Relaxed structures: Ti3Au4

In Ti3Au4, a fraction x of the Au atoms was replaced by Ag. Every composition used one cell of 14 atoms with 8 of these sites, and the atoms and the lattice relaxed.

Ti3Au4 (I4/mmm), spin-polarized, relaxed in PBEsol:
{"group": "I4/mmm", "cell": {"a": 3.349, "c": 20.515}, "sites": [["Au", "4e", 0, 0, 0.1449], ["Au", "4e", 0, 0, 0.4314], ["Ti", "2a", 0, 0, 0], ["Ti", "4e", 0, 0, 0.2894]]}

Ti6Ag3Au5 (Amm2), spin-polarized, relaxed in r2SCAN (doubtful):
{"group": "Amm2", "cell": {"a": 4.748, "b": 4.745, "c": 20.986}, "sites": [["Ag", "2a", 0, 0, 0.5709], ["Ag", "2a", 0, 0, 0.8573], ["Ag", "2b", 0.5, 0, 0.357], ["Au", "2a", 0, 0, 0.1446], ["Au", "2a", 0, 0, 0.4327], ["Au", "2b", 0.5, 0, 0.0676], ["Au", "2b", 0.5, 0, 0.6446], ["Au", "2b", 0.5, 0, 0.9299], ["Ti", "2a", 0, 0, 0.2876], ["Ti", "2a", 0, 0, 0.7117], ["Ti", "2a", 0, 0, 0.9995], ["Ti", "2b", 0.5, 0, 0.2095], ["Ti", "2b", 0.5, 0, 0.4994], ["Ti", "2b", 0.5, 0, 0.7876]]}

Ti3Ag3Au (Cmcm), spin-polarized, relaxed in r2SCAN (doubtful):
{"group": "Cmcm", "cell": {"a": 4.716, "b": 21.328, "c": 4.703}, "sites": [["Ag", "4c", 0, 0.1077, 0.75], ["Ag", "4c", 0, 0.3218, 0.25], ["Ag", "4c", 0, 0.3922, 0.75], ["Au", "4c", 0, 0.1834, 0.25], ["Ti", "4c", 0, 0.0384, 0.25], ["Ti", "4c", 0, 0.25, 0.75], ["Ti", "4c", 0, 0.4635, 0.25]]}

Ti3Ag4 (I4/mmm), spin-polarized, relaxed in PBEsol:
{"group": "I4/mmm", "cell": {"a": 3.303, "c": 21.077}, "sites": [["Ag", "4e", 0, 0, 0.1419], ["Ag", "4e", 0, 0, 0.4304], ["Ti", "2a", 0, 0, 0], ["Ti", "4e", 0, 0, 0.2875]]}
